Relaxed surfaces of OsRu5Al7 (I4mm)

Miller indices refer to the conventional cell with roughly a = 3.0 Å, c = 38.3 Å. A slab's termination, or an adsorbate's site, needn't be the most stable one. Unless it was free, the lattice is the bulk crystal's, which may come from another functional.

A (001) slab (7 Al, 1 Os and 5 Ru atoms), relaxed in r2SCAN with the first 7 atoms held:
13
Lattice="3.0255 0 0 0 3.0255 0 0 0 31.8412" pbc="T T F"
Ru 1.513 1.513 11.479
Al 0 0 12.946
Ru 1.513 1.513 14.434
Al 0 0 15.895
Ru 1.513 1.513 17.361
Al 0 0 18.846
Ru 1.513 1.513 20.314
Al 0 0 7.271
Ru 1.513 1.513 8.464
Al 0 0 10.035
Al 0 0 21.759
Os 1.513 1.513 23.323
Al 0 0 24.549
